Relaxed crystal structures

La2H4Se (R-3m), relaxed in r2SCAN:
{"group": "R-3m", "cell": {"a": 4.054, "c": 22.741}, "sites": [["La", "6c", 0, 0, 0.2431], ["H", "6c", 0, 0, 0.1361], ["H", "6c", 0, 0, 0.4328], ["Se", "3a", 0, 0, 0]]}

Ba2La2Se5 (Cmce), relaxed in r2SCAN:
{"group": "Cmce", "cell": {"a": 15.849, "b": 8.35, "c": 8.357}, "sites": [["Ba", "8d", 0.1997, 0, 0], ["La", "8f", 0, 0.1602, 0.3393], ["Se", "4a", 0, 0, 0], ["Se", "16g", 0.1262, 0.1525, 0.6506]]}

Ba2La2Se5 (Cmcm), relaxed in r2SCAN:
{"group": "Cmcm", "cell": {"a": 4.406, "b": 15.039, "c": 18.536}, "sites": [["Ba", "4a", 0, 0, 0], ["Ba", "4c", 0, 0.5152, 0.25], ["La", "8f", 0, 0.2675, 0.1111], ["Se", "4c", 0, 0.1722, 0.25], ["Se", "8f", 0, 0.3504, 0.5477], ["Se", "8f", 0, 0.1052, 0.6485]]}

LaIn3S6 (P21/m), relaxed in r2SCAN:
{"group": "P2_1/m", "cell": {"a": 11.044, "b": 3.921, "c": 11.359, "beta": 113.07}, "sites": [["La", "2e", 0.2094, 0.25, 0.0591], ["In", "2e", 0.3331, 0.25, 0.4487], ["In", "2e", 0.6015, 0.25, 0.1705], ["In", "2e", 0.9814, 0.25, 0.7028], ["S", "2e", 0.1028, 0.25, 0.4513], ["S", "2e", 0.2389, 0.25, 0.7923], ["S", "2e", 0.5585, 0.25, 0.3928], ["S", "2e", 0.5801, 0.25, 0.9246], ["S", "2e", 0.7555, 0.25, 0.7307], ["S", "2e", 0.9634, 0.25, 0.1074]]}

La2TiO5 (Pnma), relaxed in r2SCAN:
{"group": "Pnma", "cell": {"a": 11.038, "b": 3.929, "c": 11.431}, "sites": [["La", "4c", 0.096, 0.25, 0.2157], ["La", "4c", 0.1364, 0.25, 0.5608], ["Ti", "4c", 0.1935, 0.25, 0.8722], ["O", "4c", 0.0385, 0.25, 0.8299], ["O", "4c", 0.2264, 0.25, 0.0337], ["O", "4c", 0.2618, 0.25, 0.3758], ["O", "4c", 0.2811, 0.25, 0.7298], ["O", "4c", 0.4915, 0.25, 0.102]]}

La3Ga5HfO14 (P321), relaxed in r2SCAN:
{"group": "P321", "cell": {"a": 8.297, "c": 5.16}, "sites": [["La", "3e", 0.4264, 0, 0], ["Ga", "2d", "1/3", "2/3", 0.469], ["Ga", "3f", 0.7536, 0, 0.5], ["Hf", "1a", 0, 0, 0], ["O", "2d", "1/3", "2/3", 0.8185], ["O", "6g", 0.0829, 0.2281, 0.7568], ["O", "6g", 0.1469, 0.6879, 0.3034]]}

La2H4Se (P-3m1), relaxed in r2SCAN:
{"group": "P-3m1", "cell": {"a": 3.975, "c": 7.776}, "sites": [["La", "2d", "1/3", "2/3", 0.2776], ["H", "2d", "1/3", "2/3", 0.6121], ["H", "2c", 0, 0, 0.355], ["Se", "1a", 0, 0, 0]]}
